Relaxed structures from a DFT study of the reaction P (adatom) + Si (top layer) → P (top layer) + Si (adatom) (an adatom's exchange into the top layer) on clean Si(001)-2×1, strained by −3.0% in its plane

They can include metastable forms and reference structures, such as a clean host or a free molecule. Learned potentials proposed many of the starting structures, and made any amorphous part.

A slab (H32PSi112, net moment 1 μB), relaxed in r2SCAN+rVV10 with the first 64 atoms held:
145
Lattice="14.9135 0 0 0 14.9135 0 0 0 22.5" pbc="T T F"
H 1.864 0.753 6
H 5.593 0.753 6
H 9.321 0.753 6
H 13.049 0.753 6
H 1.864 2.975 6
H 5.593 2.975 6
H 9.321 2.975 6
H 13.049 2.975 6
H 1.864 4.482 6
H 5.593 4.482 6
H 9.321 4.482 6
H 13.049 4.482 6
H 1.864 6.704 6
H 5.593 6.704 6
H 9.321 6.704 6
H 13.049 6.704 6
H 1.864 8.21 6
H 5.593 8.21 6
H 9.321 8.21 6
H 13.049 8.21 6
H 1.864 10.432 6
H 5.593 10.432 6
H 9.321 10.432 6
H 13.049 10.432 6
H 1.864 11.938 6
H 5.593 11.938 6
H 9.321 11.938 6
H 13.049 11.938 6
H 1.864 14.16 6
H 5.593 14.16 6
H 9.321 14.16 6
H 13.049 14.16 6
Si 1.864 1.864 6.993
Si 5.593 1.864 6.993
Si 9.321 1.864 6.993
Si 13.049 1.864 6.993
Si 1.864 5.593 6.993
Si 5.593 5.593 6.993
Si 9.321 5.593 6.993
Si 13.049 5.593 6.993
Si 1.864 9.321 6.993
Si 5.593 9.321 6.993
Si 9.321 9.321 6.993
Si 13.049 9.321 6.993
Si 1.864 13.049 6.993
Si 5.593 13.049 6.993
Si 9.321 13.049 6.993
Si 13.049 13.049 6.993
Si 0 1.864 8.38
Si 3.728 1.864 8.38
Si 7.457 1.864 8.38
Si 11.185 1.864 8.38
Si 0 5.593 8.38
Si 3.728 5.593 8.38
Si 7.457 5.593 8.38
Si 11.185 5.593 8.38
Si 0 9.321 8.38
Si 3.728 9.321 8.38
Si 7.457 9.321 8.38
Si 11.185 9.321 8.38
Si 0 13.049 8.38
Si 3.728 13.049 8.38
Si 7.457 13.049 8.38
Si 11.185 13.049 8.38
Si 3.767 7.445 9.747
Si 3.725 11.196 9.745
Si 3.792 0 9.773
Si 14.891 0.001 9.762
Si 3.765 3.733 9.779
Si 7.404 3.731 9.78
Si 11.193 3.731 9.778
Si 14.856 3.727 9.767
Si 7.446 7.457 9.761
Si 11.249 7.456 9.768
Si 14.899 7.455 9.759
Si 7.417 11.184 9.772
Si 11.205 11.187 9.771
Si 14.852 11.187 9.766
Si 7.437 14.911 9.77
Si 11.226 14.907 9.784
Si 1.883 0.005 11.059
Si 1.848 3.731 11.062
Si 9.293 3.744 11.102
Si 9.348 7.441 11.07
Si 1.886 7.454 11.064
Si 1.839 11.188 11.067
Si 9.312 11.17 11.097
Si 9.321 14.893 11.1
Si 13.076 0.004 11.241
Si 13.024 3.723 11.24
Si 5.596 7.415 11.19
Si 13.091 7.445 11.233
Si 5.549 11.226 11.187
Si 13.028 11.188 11.245
Si 5.628 0.01 11.256
Si 5.586 3.749 11.275
Si 1.866 1.866 12.425
Si 9.315 1.86 12.445
Si 1.872 5.592 12.43
Si 1.889 9.32 12.426
Si 9.47 9.293 12.44
Si 1.862 13.057 12.424
Si 9.305 5.613 12.476
Si 5.484 9.322 12.508
Si 9.323 13.02 12.482
Si 5.602 1.873 12.694
Si 13.046 1.863 12.677
Si 5.628 5.624 12.719
Si 13.058 5.584 12.665
Si 13.096 9.31 12.65
Si 5.58 13.044 12.677
Si 13.056 13.059 12.671
Si 7.472 9.331 13.658
Si 3.64 1.752 13.977
Si 11.094 1.756 13.984
Si 0.088 1.978 13.974
Si 7.548 2.009 14.011
Si 0.091 5.47 13.976
Si 3.65 5.719 13.979
Si 11.121 5.717 13.972
Si 3.666 9.204 13.981
Si 11.196 9.177 13.994
Si 0.114 9.43 13.966
Si 0.091 12.928 13.977
Si 7.507 12.971 14.032
Si 11.111 13.148 13.978
Si 3.633 13.181 13.974
Si 7.579 5.633 14.068
Si 2.742 3.738 14.724
Si 10.21 3.748 14.729
Si 1.007 7.448 14.718
Si 2.754 11.188 14.711
Si 0.992 14.911 14.723
Si 8.48 0.033 14.779
Si 8.508 7.588 15.057
Si 8.361 11.046 15.084
Si 10.693 11.158 15.082
Si 3.196 0.008 15.519
Si 0.539 3.725 15.511
Si 8.015 3.786 15.511
Si 10.816 7.447 15.549
Si 3.213 7.46 15.519
Si 0.552 11.175 15.507
Si 10.691 14.909 15.507
P 7.238 9.27 15.91

A slab (H32PSi112, net moment 1 μB), relaxed in r2SCAN+rVV10 with the first 64 atoms held:
145
Lattice="14.9135 0 0 0 14.9135 0 0 0 22.5" pbc="T T F"
H 1.864 0.753 6
H 5.593 0.753 6
H 9.321 0.753 6
H 13.049 0.753 6
H 1.864 2.975 6
H 5.593 2.975 6
H 9.321 2.975 6
H 13.049 2.975 6
H 1.864 4.482 6
H 5.593 4.482 6
H 9.321 4.482 6
H 13.049 4.482 6
H 1.864 6.704 6
H 5.593 6.704 6
H 9.321 6.704 6
H 13.049 6.704 6
H 1.864 8.21 6
H 5.593 8.21 6
H 9.321 8.21 6
H 13.049 8.21 6
H 1.864 10.432 6
H 5.593 10.432 6
H 9.321 10.432 6
H 13.049 10.432 6
H 1.864 11.938 6
H 5.593 11.938 6
H 9.321 11.938 6
H 13.049 11.938 6
H 1.864 14.16 6
H 5.593 14.16 6
H 9.321 14.16 6
H 13.049 14.16 6
Si 1.864 1.864 6.993
Si 5.593 1.864 6.993
Si 9.321 1.864 6.993
Si 13.049 1.864 6.993
Si 1.864 5.593 6.993
Si 5.593 5.593 6.993
Si 9.321 5.593 6.993
Si 13.049 5.593 6.993
Si 1.864 9.321 6.993
Si 5.593 9.321 6.993
Si 9.321 9.321 6.993
Si 13.049 9.321 6.993
Si 1.864 13.049 6.993
Si 5.593 13.049 6.993
Si 9.321 13.049 6.993
Si 13.049 13.049 6.993
Si 0 1.864 8.38
Si 3.728 1.864 8.38
Si 7.457 1.864 8.38
Si 11.185 1.864 8.38
Si 0 5.593 8.38
Si 3.728 5.593 8.38
Si 7.457 5.593 8.38
Si 11.185 5.593 8.38
Si 0 9.321 8.38
Si 3.728 9.321 8.38
Si 7.457 9.321 8.38
Si 11.185 9.321 8.38
Si 0 13.049 8.38
Si 3.728 13.049 8.38
Si 7.457 13.049 8.38
Si 11.185 13.049 8.38
Si 3.789 0.001 9.768
Si 7.438 0 9.767
Si 11.244 0 9.772
Si 14.89 0 9.769
Si 3.751 3.729 9.766
Si 7.394 3.727 9.766
Si 11.21 3.725 9.757
Si 14.857 3.727 9.767
Si 3.793 7.457 9.771
Si 7.437 7.458 9.77
Si 11.233 7.457 9.774
Si 14.895 7.456 9.766
Si 3.746 11.188 9.759
Si 7.405 11.182 9.777
Si 11.198 11.182 9.77
Si 14.859 11.19 9.762
Si 9.305 3.712 11.045
Si 1.885 0.001 11.063
Si 1.845 3.73 11.063
Si 1.888 7.457 11.063
Si 9.335 7.456 11.083
Si 1.844 11.189 11.061
Si 9.303 11.159 11.092
Si 9.342 14.904 11.07
Si 5.62 0.009 11.244
Si 5.566 3.737 11.247
Si 13.024 3.722 11.237
Si 13.071 7.457 11.239
Si 5.559 11.2 11.234
Si 13.028 11.205 11.227
Si 13.073 0.002 11.253
Si 5.621 7.464 11.252
Si 1.861 1.866 12.426
Si 9.312 1.86 12.43
Si 1.868 5.593 12.428
Si 9.289 5.567 12.405
Si 1.867 9.324 12.421
Si 9.316 13.038 12.434
Si 1.861 13.051 12.427
Si 9.293 9.291 12.487
Si 13.083 9.341 12.638
Si 5.592 1.872 12.676
Si 13.043 1.869 12.683
Si 5.605 5.596 12.685
Si 13.067 5.587 12.662
Si 5.586 9.347 12.662
Si 13.041 13.05 12.686
Si 5.587 13.06 12.67
Si 11.089 5.586 13.925
Si 11.088 1.738 13.985
Si 3.638 1.756 13.975
Si 0.086 1.984 13.978
Si 7.537 1.996 13.99
Si 0.093 5.47 13.981
Si 7.573 5.487 13.973
Si 3.648 5.718 13.978
Si 3.641 9.215 13.968
Si 11.154 9.32 13.954
Si 0.096 9.447 13.971
Si 7.506 9.445 13.997
Si 0.085 12.931 13.978
Si 7.533 12.94 13.975
Si 3.639 13.177 13.977
Si 11.086 13.166 13.993
Si 0.989 0.001 14.72
Si 8.44 0.008 14.717
Si 2.738 3.739 14.722
Si 0.991 7.459 14.714
Si 2.735 11.194 14.719
Si 10.119 3.676 14.751
Si 10.134 11.22 14.767
Si 8.036 7.47 15.101
Si 10.5 7.46 15.158
Si 3.191 0.009 15.512
Si 10.641 0 15.52
Si 0.535 3.727 15.519
Si 7.928 3.745 15.545
Si 3.193 7.469 15.506
Si 0.533 11.187 15.517
Si 7.931 11.199 15.53
P 9.244 7.8 16.901

A slab (H32PSi112, net moment 1 μB), relaxed in r2SCAN+rVV10 with the first 64 atoms held:
145
Lattice="14.9135 0 0 0 14.9135 0 0 0 22.5" pbc="T T F"
H 1.864 0.753 6
H 5.593 0.753 6
H 9.321 0.753 6
H 13.049 0.753 6
H 1.864 2.975 6
H 5.593 2.975 6
H 9.321 2.975 6
H 13.049 2.975 6
H 1.864 4.482 6
H 5.593 4.482 6
H 9.321 4.482 6
H 13.049 4.482 6
H 1.864 6.704 6
H 5.593 6.704 6
H 9.321 6.704 6
H 13.049 6.704 6
H 1.864 8.21 6
H 5.593 8.21 6
H 9.321 8.21 6
H 13.049 8.21 6
H 1.864 10.432 6
H 5.593 10.432 6
H 9.321 10.432 6
H 13.049 10.432 6
H 1.864 11.938 6
H 5.593 11.938 6
H 9.321 11.938 6
H 13.049 11.938 6
H 1.864 14.16 6
H 5.593 14.16 6
H 9.321 14.16 6
H 13.049 14.16 6
Si 1.864 1.864 6.993
Si 5.593 1.864 6.993
Si 9.321 1.864 6.993
Si 13.049 1.864 6.993
Si 1.864 5.593 6.993
Si 5.593 5.593 6.993
Si 9.321 5.593 6.993
Si 13.049 5.593 6.993
Si 1.864 9.321 6.993
Si 5.593 9.321 6.993
Si 9.321 9.321 6.993
Si 13.049 9.321 6.993
Si 1.864 13.049 6.993
Si 5.593 13.049 6.993
Si 9.321 13.049 6.993
Si 13.049 13.049 6.993
Si 0 1.864 8.38
Si 3.728 1.864 8.38
Si 7.457 1.864 8.38
Si 11.185 1.864 8.38
Si 0 5.593 8.38
Si 3.728 5.593 8.38
Si 7.457 5.593 8.38
Si 11.185 5.593 8.38
Si 0 9.321 8.38
Si 3.728 9.321 8.38
Si 7.457 9.321 8.38
Si 11.185 9.321 8.38
Si 0 13.049 8.38
Si 3.728 13.049 8.38
Si 7.457 13.049 8.38
Si 11.185 13.049 8.38
Si 7.46 7.446 9.746
Si 7.417 11.197 9.747
Si 11.243 0.001 9.767
Si 3.747 3.731 9.77
Si 7.392 3.729 9.773
Si 11.208 3.726 9.762
Si 14.871 3.735 9.784
Si 3.768 7.459 9.771
Si 11.247 7.455 9.766
Si 14.893 7.456 9.77
Si 3.738 11.185 9.761
Si 11.2 11.187 9.759
Si 14.85 11.186 9.769
Si 3.782 14.911 9.779
Si 7.421 14.909 9.779
Si 14.906 14.911 9.777
Si 9.301 3.72 11.059
Si 1.863 3.752 11.101
Si 1.875 7.474 11.096
Si 9.346 7.452 11.066
Si 1.837 11.2 11.072
Si 9.299 11.185 11.064
Si 1.894 14.9 11.101
Si 9.338 14.908 11.062
Si 13.075 0.005 11.239
Si 13.022 3.725 11.242
Si 5.636 7.416 11.187
Si 13.071 7.454 11.244
Si 5.588 11.227 11.19
Si 13.007 11.197 11.234
Si 5.557 3.719 11.256
Si 5.6 14.893 11.275
Si 1.869 1.87 12.443
Si 9.319 1.859 12.426
Si 9.325 5.583 12.422
Si 1.716 9.349 12.443
Si 9.296 9.319 12.425
Si 9.315 13.046 12.43
Si 1.863 5.625 12.482
Si 5.701 9.321 12.508
Si 1.88 13.031 12.476
Si 5.581 1.856 12.694
Si 13.052 1.864 12.677
Si 5.604 5.598 12.678
Si 13.042 5.584 12.671
Si 13.003 9.333 12.65
Si 5.557 13.018 12.72
Si 13.041 13.059 12.666
Si 3.715 9.312 13.661
Si 3.635 1.72 14.009
Si 11.097 1.752 13.974
Si 0.09 1.968 13.982
Si 7.544 1.978 13.977
Si 0.074 5.494 13.977
Si 7.553 5.462 13.972
Si 3.677 5.673 14.033
Si 11.095 5.716 13.978
Si 11.07 9.215 13.965
Si 7.519 9.441 13.981
Si 14.902 9.463 13.995
Si 0.065 12.923 13.973
Si 7.536 12.922 13.978
Si 11.095 13.174 13.978
Si 3.606 13.01 14.069
Si 10.194 3.734 14.722
Si 8.432 7.457 14.708
Si 10.18 11.198 14.719
Si 0.979 14.891 14.728
Si 8.443 14.906 14.72
Si 2.704 3.696 14.778
Si 0.491 7.482 15.086
Si 2.823 7.598 15.086
Si 2.678 11.054 15.056
Si 10.646 0.006 15.511
Si 0.494 3.73 15.502
Si 7.99 3.722 15.518
Si 10.633 7.47 15.506
Si 0.37 11.194 15.548
Si 7.974 11.184 15.519
Si 3.175 14.857 15.513
P 3.949 9.373 15.912

A slab (H32PSi112, net moment 1 μB), relaxed in r2SCAN+rVV10 with the first 64 atoms held:
145
Lattice="14.9135 0 0 0 14.9135 0 0 0 22.5" pbc="T T F"
H 1.864 0.753 6
H 5.593 0.753 6
H 9.321 0.753 6
H 13.049 0.753 6
H 1.864 2.975 6
H 5.593 2.975 6
H 9.321 2.975 6
H 13.049 2.975 6
H 1.864 4.482 6
H 5.593 4.482 6
H 9.321 4.482 6
H 13.049 4.482 6
H 1.864 6.704 6
H 5.593 6.704 6
H 9.321 6.704 6
H 13.049 6.704 6
H 1.864 8.21 6
H 5.593 8.21 6
H 9.321 8.21 6
H 13.049 8.21 6
H 1.864 10.432 6
H 5.593 10.432 6
H 9.321 10.432 6
H 13.049 10.432 6
H 1.864 11.938 6
H 5.593 11.938 6
H 9.321 11.938 6
H 13.049 11.938 6
H 1.864 14.16 6
H 5.593 14.16 6
H 9.321 14.16 6
H 13.049 14.16 6
Si 1.864 1.864 6.993
Si 5.593 1.864 6.993
Si 9.321 1.864 6.993
Si 13.049 1.864 6.993
Si 1.864 5.593 6.993
Si 5.593 5.593 6.993
Si 9.321 5.593 6.993
Si 13.049 5.593 6.993
Si 1.864 9.321 6.993
Si 5.593 9.321 6.993
Si 9.321 9.321 6.993
Si 13.049 9.321 6.993
Si 1.864 13.049 6.993
Si 5.593 13.049 6.993
Si 9.321 13.049 6.993
Si 13.049 13.049 6.993
Si 0 1.864 8.38
Si 3.728 1.864 8.38
Si 7.457 1.864 8.38
Si 11.185 1.864 8.38
Si 0 5.593 8.38
Si 3.728 5.593 8.38
Si 7.457 5.593 8.38
Si 11.185 5.593 8.38
Si 0 9.321 8.38
Si 3.728 9.321 8.38
Si 7.457 9.321 8.38
Si 11.185 9.321 8.38
Si 0 13.049 8.38
Si 3.728 13.049 8.38
Si 7.457 13.049 8.38
Si 11.185 13.049 8.38
Si 7.433 0.003 9.768
Si 14.889 -0.001 9.77
Si 3.748 3.732 9.77
Si 7.385 3.735 9.778
Si 11.205 3.726 9.768
Si 14.864 3.732 9.778
Si 3.797 7.448 9.762
Si 7.437 7.455 9.768
Si 11.244 7.451 9.764
Si 14.896 7.453 9.764
Si 3.754 11.191 9.761
Si 7.41 11.19 9.756
Si 11.193 11.193 9.755
Si 14.848 11.186 9.755
Si 3.769 14.907 9.784
Si 11.257 14.906 9.781
Si 1.897 7.415 11.049
Si 1.835 11.199 11.039
Si 9.343 0.004 11.062
Si 1.855 3.735 11.084
Si 9.295 3.726 11.063
Si 9.344 7.459 11.064
Si 9.301 11.187 11.067
Si 1.861 14.893 11.094
Si 5.614 0.019 11.248
Si 13.024 3.71 11.248
Si 13.075 7.436 11.236
Si 5.618 7.465 11.249
Si 5.588 11.215 11.218
Si 13.012 11.208 11.214
Si 5.549 3.76 11.27
Si 13.093 14.884 11.276
Si 1.936 9.307 12.327
Si 1.86 1.86 12.428
Si 9.32 1.866 12.433
Si 9.305 5.593 12.422
Si 9.337 9.322 12.432
Si 9.33 13.054 12.424
Si 1.833 5.594 12.474
Si 1.847 13.018 12.461
Si 13.015 9.342 12.596
Si 5.645 9.355 12.635
Si 13.055 1.844 12.688
Si 5.586 1.886 12.682
Si 5.557 5.633 12.724
Si 13.043 5.571 12.682
Si 13.092 13.006 12.729
Si 5.598 13.065 12.67
Si 0.12 9.295 13.737
Si 3.672 9.46 13.855
Si 3.62 13.095 13.932
Si 11.098 1.739 13.986
Si 3.629 1.788 13.976
Si 0.101 1.908 13.982
Si 7.539 1.992 13.984
Si 0.076 5.408 14.004
Si 7.537 5.489 13.985
Si 11.085 5.702 13.967
Si 11.12 9.203 13.977
Si 7.561 9.456 13.982
Si 7.55 12.94 13.972
Si 11.106 13.162 13.975
Si 3.586 5.761 14.059
Si 0.123 12.837 14.107
Si 8.446 0.008 14.723
Si 10.188 3.721 14.725
Si 8.455 7.469 14.722
Si 10.203 11.181 14.719
Si 2.682 3.756 14.783
Si 1.036 14.849 14.768
Si 0.513 7.447 15.019
Si 1.05 10.908 15.229
P 3.337 11.235 15.202
Si 3.049 7.724 15.292
Si 0.478 3.66 15.541
Si 7.986 3.738 15.518
Si 10.664 7.451 15.506
Si 8.003 11.199 15.518
Si 3.25 14.883 15.454
Si 10.65 14.905 15.516
Si 1.409 8.782 16.686
